Relaxed structures from a DFT study of SiH2(NHtBu)2 adsorbed on amorphous HfO2 with 6.7 OH per nm²

They can include metastable forms and reference structures, such as a clean host or a free molecule. Learned potentials proposed many of the starting structures, and made any amorphous part.

A slab (C8H50Hf56N2O126Si), relaxed in r2SCAN+rVV10 with the first 98 atoms held:
243
Lattice="15.2472 0 0 -0.319 15.6743 0 0 0 37" pbc="T T F"
H 7.604 2.005 5
H -0.179 9.842 5
O 8.225 2.324 5.655
O 0.442 10.161 5.655
H 1.45 0.731 6.021
H 4.524 0.803 6.006
H 8.914 8.568 6.021
H 11.988 8.641 6.006
O 8.821 7.727 6.479
O 1.038 15.564 6.479
O 3.826 1.022 6.627
O 11.291 8.86 6.627
H 10.919 1.131 6.691
H 3.136 8.968 6.691
O 7.547 5.319 6.869
O -0.236 13.156 6.869
O 5.129 7.232 7.066
O 12.593 15.069 7.066
Hf 7.816 3.453 7.209
H 10.625 4.383 7.22
Hf 0.033 11.29 7.209
H 2.842 12.22 7.22
O 5.897 3.012 7.3
O 10.089 3.586 7.311
O 13.361 10.85 7.3
O 2.306 11.423 7.311
O 10.721 0.922 7.61
Hf 7.031 7.106 7.559
O 2.938 8.759 7.61
Hf 14.495 14.944 7.559
O 2.511 3.734 7.75
O 9.975 11.571 7.75
O 11.856 6.194 7.916
Hf 10.344 7.409 7.914
O 4.073 14.031 7.916
Hf 2.561 15.247 7.914
Hf 4.123 2.649 7.981
H 1.353 7.215 7.958
Hf 11.587 10.486 7.981
H 8.817 15.052 7.958
O 14.827 1.235 8.287
O 7.044 9.072 8.287
O 0.89 6.638 8.578
O 8.354 14.475 8.578
O 14.596 4.25 8.751
Hf 4.214 7.455 8.782
O 6.813 12.088 8.751
Hf 11.678 15.292 8.782
O 8.764 6.704 8.932
O 0.981 14.541 8.932
Hf 10.463 2.474 9.042
Hf 2.68 10.312 9.042
O 3.262 1.059 9.13
O 8.433 2.797 9.117
Hf 1.417 4.688 9.109
O 10.726 8.896 9.13
O 0.65 10.634 9.117
Hf 8.881 12.526 9.109
Hf 13.088 5.505 9.356
O 3.423 5.713 9.389
O 6.07 6.754 9.431
Hf 5.305 13.342 9.356
O 10.887 13.55 9.389
O 13.534 14.591 9.431
O 11.571 4.074 9.567
O 3.788 11.911 9.567
O 12.37 1.489 9.836
Hf 14.381 2.308 9.78
O 4.587 9.326 9.836
Hf 6.598 10.145 9.78
O 4.514 3.097 9.872
O 11.978 10.934 9.872
O 10.217 0.44 9.973
O 13.995 7.212 9.951
O 2.434 8.277 9.973
O 6.212 15.049 9.951
O 1.076 2.909 10.215
O 8.54 10.746 10.215
O 6.831 4.718 10.661
Hf 7.788 6.702 10.7
Hf 0.68 7.495 10.69
O 14.295 12.555 10.661
Hf 0.005 14.54 10.7
Hf 8.144 15.332 10.69
Hf 4.758 4.939 10.828
Hf 12.222 12.776 10.828
Hf 2.804 2.056 10.92
Hf 10.268 9.893 10.92
O 0.854 5.526 10.956
O 8.318 13.363 10.956
O 11.955 6.266 11.061
O 4.172 14.104 11.061
O 10.081 2.694 11.168
Hf 8.046 3.218 11.179
O 13.575 4.257 11.203
O 2.298 10.531 11.168
Hf 0.263 11.055 11.179
O 5.792 12.095 11.203
O 14.606 0.883 11.247
O 1.74 0.346 11.333
O 7.272 1.35 11.325
O 9.2 8.185 11.336
O 6.807 8.731 11.267
O 14.746 9.186 11.331
O 9.17 5.188 11.543
O 1.413 13.028 11.547
O 3.05 4.079 11.595
Hf 11.347 4.361 11.639
O 10.508 11.923 11.585
Hf 3.517 12.232 11.632
Hf 3.594 8.729 11.741
Hf 5.356 15.655 11.742
Hf 11.349 0.892 11.793
O 4.587 6.862 11.794
Hf 13.139 7.786 11.79
O 12.044 14.716 11.82
O 4.197 1.229 12.162
O 11.703 9.111 12.152
O 9.614 0.061 12.475
O 1.855 7.92 12.469
O 4.347 10.465 12.493
O 12.136 2.609 12.571
Hf 14.965 4.729 12.605
O 14.585 6.739 12.593
Hf 7.159 12.572 12.607
O 6.731 14.564 12.593
O 7.34 6.668 12.729
O 14.803 14.493 12.722
O 5.152 4.561 12.916
O 12.621 12.383 12.905
Hf 0.56 0.937 12.971
Hf 8.031 8.774 12.986
O 2.181 2.281 13.229
O 7.887 3.563 13.248
O 9.646 10.112 13.209
O 0.108 11.423 13.247
O 14.918 2.769 13.27
O 7.146 10.61 13.264
O 10.683 4.845 13.493
O 2.913 12.65 13.53
Hf 3.084 4.214 13.579
Hf 10.552 12.028 13.569
Hf 8.729 5.51 13.737
O 1.4 5.283 13.778
Hf 5.472 6.686 13.754
O 4.038 8.377 13.834
O 8.856 13.1 13.809
Hf 0.954 13.357 13.753
Hf 12.929 14.524 13.762
O 11.751 0.524 13.94
H 15.018 7.124 13.911
H 7.207 15.087 13.852
O 5.912 1.384 13.996
O 13.462 9.264 14.004
O 13.435 4.542 14.084
O 9.443 7.603 14.063
Hf 11.131 8.857 14.132
Hf 5.347 10.149 14.142
O 5.625 12.33 14.103
O 1.65 15.429 14.065
Hf 3.665 1.03 14.166
O 12.283 7.12 14.152
O 14.237 0.572 14.35
Hf 13.156 2.341 14.26
Hf 6.189 3.414 14.37
Hf 2.202 7.29 14.37
O 6.469 8.419 14.399
Hf 13.656 11.278 14.371
O 4.437 14.92 14.371
Hf 9.656 15.03 14.416
O 3.737 5.944 14.628
O 11.223 13.718 14.615
O 4.115 3.033 14.826
O 0.134 7.371 14.843
O 11.573 10.841 14.811
O 7.574 15.311 14.778
O 6.807 5.363 14.856
O 14.284 13.223 14.863
Hf 11.87 5.336 15.024
Hf 4.081 13.088 15.102
H 0.918 3.019 15.309
O 11.841 3.277 15.611
O 9.769 5.415 15.692
O 4.203 10.927 15.717
O 1.975 13.146 15.711
Hf 6.245 0.287 15.781
Hf 13.761 8.192 15.762
O 2.317 8.531 15.942
H 3.479 10.33 15.993
O 6.702 2.412 16.142
H 0.761 0.614 16.225
O 11.675 8.653 16.216
O 14.121 10.304 16.179
O 4.215 0.892 16.264
C 0.97 3.404 16.327
H 0.467 4.376 16.328
O 9.644 15.639 16.313
H 11.521 2.755 16.405
H 9.395 5.998 16.358
H 1.552 8.592 16.534
H 1.577 13.59 16.465
H 4.193 1.793 16.607
H 2.018 3.559 16.598
O 12.997 6.26 16.588
H 11.596 9.538 16.594
O 5.236 14.03 16.625
H 9.092 0.091 16.735
N 14.1 2.341 16.912
H 12.772 15.563 16.924
H 7.178 2.613 16.951
H 13.679 3.261 17.032
H 14.578 10.483 17.003
C 0.919 1.052 17.212
H 10.839 1.038 17.346
C 0.297 2.443 17.297
H 5.724 13.612 17.335
H 1.992 1.099 17.401
O 7.369 0.318 17.49
H 9.606 3.59 17.501
H 12.812 6.356 17.525
O 14.843 8.26 17.479
Si 13.1 1.13 17.73
N 11.484 1.722 17.782
H -0.131 7.442 17.901
H 0.485 0.379 17.959
H 8.855 2.12 18.166
H 7.044 15.31 18.162
C 9.496 2.975 18.399
H 11.878 4.314 18.385
C 0.44 3.01 18.714
H -0.014 4.003 18.773
C 10.856 2.474 18.889
H 1.496 3.11 18.974
H 13.651 0.831 19.08
H 9.007 3.569 19.174
C 11.748 3.66 19.252
H -0.031 2.368 19.459
H 12.734 3.33 19.589
H 10.041 0.714 19.843
C 10.657 1.575 20.112
H 11.3 4.244 20.058
H 11.614 1.208 20.488
H 10.156 2.117 20.918

A slab (C8H50Hf56N2O126Si), relaxed in r2SCAN+rVV10 with the first 98 atoms held:
243
Lattice="15.2472 0 0 -0.319 15.6743 0 0 0 37" pbc="T T F"
H 7.604 2.005 5
H -0.179 9.842 5
O 8.225 2.324 5.655
O 0.442 10.161 5.655
H 1.45 0.731 6.021
H 4.524 0.803 6.006
H 8.914 8.568 6.021
H 11.988 8.641 6.006
O 8.821 7.727 6.479
O 1.038 15.564 6.479
O 3.826 1.022 6.627
O 11.291 8.86 6.627
H 10.919 1.131 6.691
H 3.136 8.968 6.691
O 7.547 5.319 6.869
O -0.236 13.156 6.869
O 5.129 7.232 7.066
O 12.593 15.069 7.066
Hf 7.816 3.453 7.209
H 10.625 4.383 7.22
Hf 0.033 11.29 7.209
H 2.842 12.22 7.22
O 5.897 3.012 7.3
O 10.089 3.586 7.311
O 13.361 10.85 7.3
O 2.306 11.423 7.311
O 10.721 0.922 7.61
Hf 7.031 7.106 7.559
O 2.938 8.759 7.61
Hf 14.495 14.944 7.559
O 2.511 3.734 7.75
O 9.975 11.571 7.75
O 11.856 6.194 7.916
Hf 10.344 7.409 7.914
O 4.073 14.031 7.916
Hf 2.561 15.247 7.914
Hf 4.123 2.649 7.981
H 1.353 7.215 7.958
Hf 11.587 10.486 7.981
H 8.817 15.052 7.958
O 14.827 1.235 8.287
O 7.044 9.072 8.287
O 0.89 6.638 8.578
O 8.354 14.475 8.578
O 14.596 4.25 8.751
Hf 4.214 7.455 8.782
O 6.813 12.088 8.751
Hf 11.678 15.292 8.782
O 8.764 6.704 8.932
O 0.981 14.541 8.932
Hf 10.463 2.474 9.042
Hf 2.68 10.312 9.042
O 3.262 1.059 9.13
O 8.433 2.797 9.117
Hf 1.417 4.688 9.109
O 10.726 8.896 9.13
O 0.65 10.634 9.117
Hf 8.881 12.526 9.109
Hf 13.088 5.505 9.356
O 3.423 5.713 9.389
O 6.07 6.754 9.431
Hf 5.305 13.342 9.356
O 10.887 13.55 9.389
O 13.534 14.591 9.431
O 11.571 4.074 9.567
O 3.788 11.911 9.567
O 12.37 1.489 9.836
Hf 14.381 2.308 9.78
O 4.587 9.326 9.836
Hf 6.598 10.145 9.78
O 4.514 3.097 9.872
O 11.978 10.934 9.872
O 10.217 0.44 9.973
O 13.995 7.212 9.951
O 2.434 8.277 9.973
O 6.212 15.049 9.951
O 1.076 2.909 10.215
O 8.54 10.746 10.215
O 6.831 4.718 10.661
Hf 7.788 6.702 10.7
Hf 0.68 7.495 10.69
O 14.295 12.555 10.661
Hf 0.005 14.54 10.7
Hf 8.144 15.332 10.69
Hf 4.758 4.939 10.828
Hf 12.222 12.776 10.828
Hf 2.804 2.056 10.92
Hf 10.268 9.893 10.92
O 0.854 5.526 10.956
O 8.318 13.363 10.956
O 11.955 6.266 11.061
O 4.172 14.104 11.061
O 10.081 2.694 11.168
Hf 8.046 3.218 11.179
O 13.575 4.257 11.203
O 2.298 10.531 11.168
Hf 0.263 11.055 11.179
O 5.792 12.095 11.203
O 1.733 0.35 11.338
O 14.59 0.895 11.267
O 7.277 1.346 11.331
O 9.198 8.18 11.322
O 6.81 8.727 11.259
O 14.742 9.183 11.332
O 9.196 5.183 11.547
O 1.389 13.022 11.545
O 3.048 4.081 11.596
Hf 11.303 4.393 11.633
O 10.511 11.925 11.578
Hf 3.552 12.206 11.641
Hf 11.373 0.894 11.742
O 4.578 6.871 11.789
Hf 13.143 7.806 11.76
Hf 3.602 8.754 11.77
O 12.044 14.703 11.795
Hf 5.356 15.633 11.775
O 4.219 1.252 12.157
O 11.678 9.072 12.163
O 9.625 0.095 12.466
O 12.132 2.627 12.492
O 1.848 7.924 12.472
Hf 14.947 4.731 12.609
O 14.531 6.728 12.609
O 4.359 10.471 12.57
Hf 7.165 12.562 12.618
O 6.76 14.56 12.61
O 7.34 6.642 12.714
O 14.798 14.505 12.728
O 5.146 4.567 12.92
O 12.607 12.404 12.915
Hf 0.567 0.937 12.99
Hf 8.031 8.767 12.973
O 2.18 2.279 13.227
O 7.878 3.572 13.244
O 9.649 10.118 13.178
O 0.093 11.409 13.248
O 14.925 2.771 13.268
O 7.143 10.599 13.29
O 10.694 4.799 13.535
O 2.91 12.7 13.499
Hf 3.072 4.214 13.582
Hf 10.539 12.057 13.558
Hf 5.454 6.675 13.733
O 8.865 13.15 13.738
Hf 0.944 13.351 13.74
O 11.809 0.544 13.838
O 1.379 5.272 13.797
Hf 8.735 5.509 13.751
Hf 12.93 14.528 13.756
H 14.969 7.122 13.942
O 4.029 8.367 13.865
H 7.219 14.96 13.927
O 5.957 1.407 14.007
O 9.445 7.567 14.035
O 13.399 9.232 14.021
Hf 13.126 2.317 14.146
O 13.409 4.499 14.103
O 1.655 15.433 14.067
Hf 3.664 1.023 14.15
Hf 11.115 8.862 14.162
O 5.662 12.342 14.164
O 4.474 14.935 14.248
O 12.228 7.091 14.33
O 6.474 8.371 14.347
Hf 5.388 10.135 14.27
O 14.244 0.584 14.398
Hf 6.185 3.43 14.377
Hf 2.169 7.291 14.37
Hf 13.641 11.264 14.373
Hf 9.658 15.134 14.366
O 3.717 5.943 14.63
O 11.191 13.78 14.627
O 4.105 3.026 14.82
O 11.557 10.87 14.806
O 6.813 5.372 14.864
O 0.094 7.373 14.86
O 14.259 13.211 14.859
O 7.588 15.213 14.851
Hf 11.869 5.273 15.093
Hf 4.075 13.129 15.064
O 4.003 11.005 15.619
H 8.306 11.855 15.619
O 11.988 3.107 15.72
O 9.761 5.319 15.711
H 8.896 9.469 15.681
O 1.957 13.174 15.691
Hf 6.262 0.322 15.776
Hf 13.706 8.164 15.807
H 3.233 10.438 15.811
O 2.223 8.578 15.904
O 10.092 0.671 15.961
H 11.262 2.52 16.004
O 4.196 0.848 16.239
O 6.662 2.442 16.17
O 14.111 10.296 16.174
O 11.65 8.733 16.259
H 4.799 8.192 16.414
Si 8.346 10.626 16.422
H 1.55 13.655 16.416
H 9.321 0.726 16.546
H 9.369 5.785 16.455
H 7.342 7.602 16.461
H 1.443 8.619 16.479
H 4.136 1.736 16.61
O 12.973 6.246 16.634
H 11.585 9.645 16.574
O 5.183 14.067 16.63
N 6.644 10.217 16.67
H 7.13 2.611 16.991
H 14.589 10.48 16.986
H 6.11 11.037 16.955
H 11.343 12.566 16.956
H 8.988 13.478 17.023
C 4.925 8.587 17.422
O 7.338 0.395 17.497
H 13.275 5.958 17.496
C 7.33 7.964 17.49
O 14.84 8.26 17.491
H 4.177 9.364 17.569
H 5.055 14.13 17.578
C 6.333 9.112 17.658
H 8.346 8.253 17.776
N 9.395 10.847 17.756
H 7.291 15.252 17.92
H -0.099 7.49 17.971
C 11.286 12.389 18.031
H 7.029 7.142 18.143
H 4.708 7.773 18.117
H 9.882 10.026 18.092
C 8.936 13.238 18.086
H 11.948 11.554 18.278
H 7.894 13.007 18.335
C 9.847 12.068 18.449
H 11.657 13.278 18.548
H 9.242 14.127 18.641
C 6.415 9.672 19.081
H 5.7 10.49 19.21
H 7.415 10.045 19.297
H 6.165 8.896 19.807
C 9.788 11.83 19.959
H 10.394 10.963 20.233
H 8.763 11.648 20.284
H 10.176 12.694 20.502

A slab (C8H50Hf56N2O126Si), relaxed in r2SCAN+rVV10 with the first 98 atoms held:
243
Lattice="15.2472 0 0 -0.319 15.6743 0 0 0 37" pbc="T T F"
H 7.604 2.005 5
H -0.179 9.842 5
O 8.225 2.324 5.655
O 0.442 10.161 5.655
H 1.45 0.731 6.021
H 4.524 0.803 6.006
H 8.914 8.568 6.021
H 11.988 8.641 6.006
O 8.821 7.727 6.479
O 1.038 15.564 6.479
O 3.826 1.022 6.627
O 11.291 8.86 6.627
H 10.919 1.131 6.691
H 3.136 8.968 6.691
O 7.547 5.319 6.869
O -0.236 13.156 6.869
O 5.129 7.232 7.066
O 12.593 15.069 7.066
Hf 7.816 3.453 7.209
H 10.625 4.383 7.22
Hf 0.033 11.29 7.209
H 2.842 12.22 7.22
O 5.897 3.012 7.3
O 10.089 3.586 7.311
O 13.361 10.85 7.3
O 2.306 11.423 7.311
O 10.721 0.922 7.61
Hf 7.031 7.106 7.559
O 2.938 8.759 7.61
Hf 14.495 14.944 7.559
O 2.511 3.734 7.75
O 9.975 11.571 7.75
O 11.856 6.194 7.916
Hf 10.344 7.409 7.914
O 4.073 14.031 7.916
Hf 2.561 15.247 7.914
Hf 4.123 2.649 7.981
H 1.353 7.215 7.958
Hf 11.587 10.486 7.981
H 8.817 15.052 7.958
O 14.827 1.235 8.287
O 7.044 9.072 8.287
O 0.89 6.638 8.578
O 8.354 14.475 8.578
O 14.596 4.25 8.751
Hf 4.214 7.455 8.782
O 6.813 12.088 8.751
Hf 11.678 15.292 8.782
O 8.764 6.704 8.932
O 0.981 14.541 8.932
Hf 10.463 2.474 9.042
Hf 2.68 10.312 9.042
O 3.262 1.059 9.13
O 8.433 2.797 9.117
Hf 1.417 4.688 9.109
O 10.726 8.896 9.13
O 0.65 10.634 9.117
Hf 8.881 12.526 9.109
Hf 13.088 5.505 9.356
O 3.423 5.713 9.389
O 6.07 6.754 9.431
Hf 5.305 13.342 9.356
O 10.887 13.55 9.389
O 13.534 14.591 9.431
O 11.571 4.074 9.567
O 3.788 11.911 9.567
O 12.37 1.489 9.836
Hf 14.381 2.308 9.78
O 4.587 9.326 9.836
Hf 6.598 10.145 9.78
O 4.514 3.097 9.872
O 11.978 10.934 9.872
O 10.217 0.44 9.973
O 13.995 7.212 9.951
O 2.434 8.277 9.973
O 6.212 15.049 9.951
O 1.076 2.909 10.215
O 8.54 10.746 10.215
O 6.831 4.718 10.661
Hf 7.788 6.702 10.7
Hf 0.68 7.495 10.69
O 14.295 12.555 10.661
Hf 0.005 14.54 10.7
Hf 8.144 15.332 10.69
Hf 4.758 4.939 10.828
Hf 12.222 12.776 10.828
Hf 2.804 2.056 10.92
Hf 10.268 9.893 10.92
O 0.854 5.526 10.956
O 8.318 13.363 10.956
O 11.955 6.266 11.061
O 4.172 14.104 11.061
O 10.081 2.694 11.168
Hf 8.046 3.218 11.179
O 13.575 4.257 11.203
O 2.298 10.531 11.168
Hf 0.263 11.055 11.179
O 5.792 12.095 11.203
O 1.734 0.349 11.335
O 14.593 0.886 11.267
O 7.281 1.346 11.329
O 9.201 8.186 11.337
O 6.813 8.721 11.261
O 14.741 9.185 11.329
O 3.048 4.077 11.596
Hf 11.31 4.39 11.635
O 9.19 5.188 11.55
O 10.511 11.915 11.591
Hf 3.528 12.228 11.636
O 1.412 13.026 11.554
Hf 11.371 0.885 11.748
Hf 3.591 8.727 11.745
O 4.585 6.865 11.789
Hf 13.143 7.807 11.764
O 12.054 14.699 11.788
Hf 5.358 15.645 11.76
O 4.205 1.233 12.157
O 11.67 9.071 12.162
O 9.637 0.06 12.477
O 12.131 2.621 12.494
O 1.845 7.913 12.469
O 4.351 10.46 12.491
Hf 14.951 4.731 12.613
O 14.534 6.729 12.611
Hf 7.173 12.572 12.608
O 6.752 14.571 12.606
O 7.345 6.661 12.728
O 14.815 14.492 12.73
O 5.147 4.567 12.917
O 12.617 12.398 12.911
Hf 0.577 0.929 12.992
Hf 8.04 8.768 12.989
O 2.185 2.274 13.237
O 7.881 3.571 13.242
O 9.652 10.114 13.242
O 7.147 10.602 13.239
O 0.108 11.406 13.241
O 14.931 2.765 13.259
O 10.695 4.807 13.53
O 2.929 12.646 13.534
Hf 3.078 4.213 13.583
Hf 10.542 12.049 13.574
Hf 12.944 14.521 13.743
O 11.825 0.53 13.834
O 1.385 5.273 13.801
Hf 8.735 5.509 13.758
Hf 5.471 6.686 13.751
O 4.033 8.377 13.834
O 8.856 13.114 13.782
Hf 0.972 13.348 13.759
H 14.999 7.151 13.928
H 7.229 15.048 13.888
O 5.922 1.393 14
O 13.396 9.216 14.002
Hf 13.133 2.308 14.142
O 13.412 4.491 14.098
O 9.443 7.585 14.072
Hf 5.355 10.15 14.14
O 5.64 12.325 14.1
O 1.662 15.416 14.066
Hf 3.676 1.028 14.167
Hf 11.138 8.861 14.172
O 12.234 7.078 14.339
O 4.45 14.92 14.327
O 14.256 0.575 14.399
Hf 6.185 3.421 14.372
Hf 2.193 7.29 14.377
O 6.471 8.417 14.397
Hf 13.658 11.248 14.362
Hf 9.664 15.134 14.405
O 3.733 5.945 14.621
O 11.215 13.775 14.631
O 4.104 3.029 14.828
O 0.125 7.402 14.847
O 11.584 10.875 14.821
O 7.601 15.307 14.808
O 6.812 5.372 14.857
O 14.273 13.199 14.866
Hf 11.871 5.255 15.097
Hf 4.114 13.109 15.105
O 11.985 3.091 15.707
O 9.762 5.3 15.708
O 4.211 10.937 15.708
O 2.002 13.151 15.714
Hf 6.268 0.312 15.797
Hf 13.721 8.141 15.804
O 10.13 0.787 15.915
H 7.593 11.614 15.937
H 11.256 2.488 15.965
O 2.32 8.513 15.957
H 3.486 10.348 15.995
O 6.68 2.453 16.146
O 14.178 10.258 16.131
H 8.054 9.908 16.194
H 9.285 11.174 16.214
O 4.207 0.835 16.254
O 11.669 8.721 16.259
H 9.025 13.816 16.313
H 9.377 0.838 16.522
H 9.367 5.746 16.462
H 1.55 8.576 16.54
C 8.252 10.941 16.495
H 1.612 13.608 16.464
O 12.998 6.218 16.626
H 11.606 9.606 16.638
O 5.36 14.008 16.585
H 4.134 1.693 16.685
H 11.411 13.165 16.71
H 7.132 2.612 16.978
H 14.609 10.451 16.967
H 5.983 13.575 17.183
H 13.672 12.645 17.419
O 7.335 0.459 17.502
H 13.297 5.928 17.489
O 14.817 8.238 17.506
H 12.98 15.032 17.502
N 11.042 13.137 17.657
Si 9.398 13.601 17.735
H 5.892 11.213 17.826
H 15.074 7.489 18.045
C 8.054 11.089 18.001
H 6.497 9.585 18.148
H 7.188 15.415 18.114
C 6.643 10.644 18.377
N 8.209 12.514 18.366
C 13.258 12.483 18.418
H 8.988 9.175 18.456
H 10.096 10.562 18.491
H 12.932 11.443 18.5
C 12.566 14.879 18.502
H 9.173 14.815 18.56
H 11.736 15.576 18.634
C 9.086 10.227 18.736
C 12.085 13.431 18.655
H 14.052 12.658 19.149
H 13.343 15.118 19.233
H 7.994 12.656 19.346
H 6.467 10.784 19.448
H 8.953 10.306 19.819
C 11.515 13.206 20.054
H 11.157 12.18 20.163
H 10.686 13.888 20.261
H 12.282 13.385 20.809

A slab (C8H50Hf56N2O126Si), relaxed in r2SCAN+rVV10 with the first 98 atoms held:
243
Lattice="15.2472 0 0 -0.319 15.6743 0 0 0 37" pbc="T T F"
H 7.604 2.005 5
H -0.179 9.842 5
O 8.225 2.324 5.655
O 0.442 10.161 5.655
H 1.45 0.731 6.021
H 4.524 0.803 6.006
H 8.914 8.568 6.021
H 11.988 8.641 6.006
O 8.821 7.727 6.479
O 1.038 15.564 6.479
O 3.826 1.022 6.627
O 11.291 8.86 6.627
H 10.919 1.131 6.691
H 3.136 8.968 6.691
O 7.547 5.319 6.869
O -0.236 13.156 6.869
O 5.129 7.232 7.066
O 12.593 15.069 7.066
Hf 7.816 3.453 7.209
H 10.625 4.383 7.22
Hf 0.033 11.29 7.209
H 2.842 12.22 7.22
O 5.897 3.012 7.3
O 10.089 3.586 7.311
O 13.361 10.85 7.3
O 2.306 11.423 7.311
O 10.721 0.922 7.61
Hf 7.031 7.106 7.559
O 2.938 8.759 7.61
Hf 14.495 14.944 7.559
O 2.511 3.734 7.75
O 9.975 11.571 7.75
O 11.856 6.194 7.916
Hf 10.344 7.409 7.914
O 4.073 14.031 7.916
Hf 2.561 15.247 7.914
Hf 4.123 2.649 7.981
H 1.353 7.215 7.958
Hf 11.587 10.486 7.981
H 8.817 15.052 7.958
O 14.827 1.235 8.287
O 7.044 9.072 8.287
O 0.89 6.638 8.578
O 8.354 14.475 8.578
O 14.596 4.25 8.751
Hf 4.214 7.455 8.782
O 6.813 12.088 8.751
Hf 11.678 15.292 8.782
O 8.764 6.704 8.932
O 0.981 14.541 8.932
Hf 10.463 2.474 9.042
Hf 2.68 10.312 9.042
O 3.262 1.059 9.13
O 8.433 2.797 9.117
Hf 1.417 4.688 9.109
O 10.726 8.896 9.13
O 0.65 10.634 9.117
Hf 8.881 12.526 9.109
Hf 13.088 5.505 9.356
O 3.423 5.713 9.389
O 6.07 6.754 9.431
Hf 5.305 13.342 9.356
O 10.887 13.55 9.389
O 13.534 14.591 9.431
O 11.571 4.074 9.567
O 3.788 11.911 9.567
O 12.37 1.489 9.836
Hf 14.381 2.308 9.78
O 4.587 9.326 9.836
Hf 6.598 10.145 9.78
O 4.514 3.097 9.872
O 11.978 10.934 9.872
O 10.217 0.44 9.973
O 13.995 7.212 9.951
O 2.434 8.277 9.973
O 6.212 15.049 9.951
O 1.076 2.909 10.215
O 8.54 10.746 10.215
O 6.831 4.718 10.661
Hf 7.788 6.702 10.7
Hf 0.68 7.495 10.69
O 14.295 12.555 10.661
Hf 0.005 14.54 10.7
Hf 8.144 15.332 10.69
Hf 4.758 4.939 10.828
Hf 12.222 12.776 10.828
Hf 2.804 2.056 10.92
Hf 10.268 9.893 10.92
O 0.854 5.526 10.956
O 8.318 13.363 10.956
O 11.955 6.266 11.061
O 4.172 14.104 11.061
O 10.081 2.694 11.168
Hf 8.046 3.218 11.179
O 13.575 4.257 11.203
O 2.298 10.531 11.168
Hf 0.263 11.055 11.179
O 5.792 12.095 11.203
O 1.734 0.35 11.336
O 14.592 0.891 11.267
O 7.28 1.346 11.328
O 9.199 8.182 11.326
O 6.813 8.719 11.26
O 14.743 9.184 11.332
O 3.047 4.08 11.595
Hf 11.31 4.39 11.633
O 9.192 5.185 11.55
O 10.508 11.926 11.586
Hf 3.538 12.221 11.638
O 1.401 13.024 11.552
Hf 11.377 0.891 11.742
O 4.584 6.865 11.791
Hf 13.142 7.801 11.764
Hf 3.596 8.734 11.752
O 12.052 14.701 11.788
Hf 5.361 15.639 11.768
O 4.214 1.242 12.158
O 11.681 9.075 12.161
O 9.633 0.073 12.47
O 12.136 2.625 12.487
O 1.851 7.915 12.47
O 4.354 10.463 12.513
Hf 14.953 4.734 12.611
O 14.543 6.733 12.609
Hf 7.169 12.569 12.61
O 6.764 14.573 12.609
O 7.343 6.655 12.724
O 14.805 14.499 12.727
O 5.149 4.564 12.916
O 12.607 12.395 12.92
Hf 0.573 0.933 12.991
Hf 8.041 8.765 12.982
O 2.185 2.275 13.233
O 7.882 3.563 13.241
O 9.659 10.11 13.192
O 7.149 10.601 13.23
O 0.089 11.409 13.25
O 14.932 2.769 13.26
O 10.701 4.801 13.529
O 2.906 12.649 13.524
Hf 3.078 4.214 13.581
Hf 10.533 12.052 13.571
Hf 5.469 6.685 13.745
Hf 12.935 14.529 13.748
O 11.819 0.542 13.83
O 1.387 5.276 13.803
Hf 8.743 5.507 13.75
O 4.037 8.375 13.842
O 8.847 13.11 13.8
Hf 0.951 13.347 13.753
H 15.004 7.162 13.923
H 7.218 14.987 13.929
O 5.941 1.392 14.009
O 9.464 7.554 14.028
O 13.389 9.242 14.024
Hf 13.132 2.316 14.14
O 13.415 4.497 14.094
O 5.627 12.341 14.088
O 1.659 15.421 14.065
Hf 3.67 1.022 14.16
Hf 11.127 8.86 14.166
Hf 5.374 10.156 14.173
O 12.247 7.085 14.312
O 4.46 14.919 14.3
O 14.251 0.583 14.397
Hf 6.187 3.422 14.371
Hf 2.199 7.293 14.377
O 6.474 8.406 14.389
Hf 13.641 11.268 14.381
Hf 9.655 15.138 14.375
O 3.735 5.942 14.624
O 11.195 13.788 14.611
O 4.109 3.028 14.819
O 0.129 7.419 14.841
O 11.544 10.875 14.844
O 6.817 5.366 14.854
O 14.267 13.213 14.863
O 7.588 15.24 14.851
Hf 11.878 5.271 15.088
Hf 4.087 13.105 15.083
H 8.784 9.411 15.608
O 11.991 3.105 15.708
O 9.769 5.296 15.708
O 4.151 10.947 15.689
O 1.977 13.154 15.704
Hf 6.254 0.318 15.799
Hf 13.726 8.158 15.802
O 10.099 0.765 15.901
H 3.409 10.359 15.934
H 11.255 2.513 15.968
O 2.322 8.519 15.961
H 6.865 10.844 16
O 4.194 0.865 16.247
O 6.661 2.445 16.167
O 14.117 10.29 16.176
O 11.66 8.668 16.25
H 1.588 13.628 16.444
H 9.338 0.814 16.497
H 9.368 5.702 16.481
H 1.545 8.582 16.536
H 4.135 1.752 16.621
O 13.021 6.222 16.613
O 5.209 14.067 16.616
H 11.551 9.509 16.71
Si 8.027 10.144 16.653
H 10.075 11.23 16.652
H 8.69 13.772 16.767
H 7.204 6.641 16.89
H 7.129 2.623 16.986
H 14.601 10.464 16.987
H 10.443 13.577 16.999
N 9.247 11.183 17.239
H 9.466 7.754 17.36
O 7.346 0.406 17.504
H 13.33 5.925 17.469
O 14.846 8.255 17.492
C 9.477 13.598 17.509
H 5.385 13.88 17.539
N 7.208 9.187 17.797
H 6.199 9.253 17.755
C 6.959 6.76 17.947
H 5.871 6.852 18.02
H -0.116 7.493 17.999
H 7.331 15.294 17.962
H 7.063 12.465 18.148
C 9.216 12.273 18.225
H 9.493 14.439 18.208
C 9.159 7.845 18.406
H 7.252 5.852 18.483
C 7.647 7.993 18.536
H 9.681 8.708 18.825
H 11.285 11.969 18.789
H 9.494 6.954 18.942
C 7.847 12.324 18.898
C 10.306 12.029 19.271
H 7.631 11.402 19.439
H 7.812 13.158 19.602
H 10.125 11.089 19.796
C 7.266 8.153 20.01
H 10.338 12.838 20.004
H 6.188 8.3 20.112
H 7.772 9.017 20.444
H 7.542 7.265 20.584
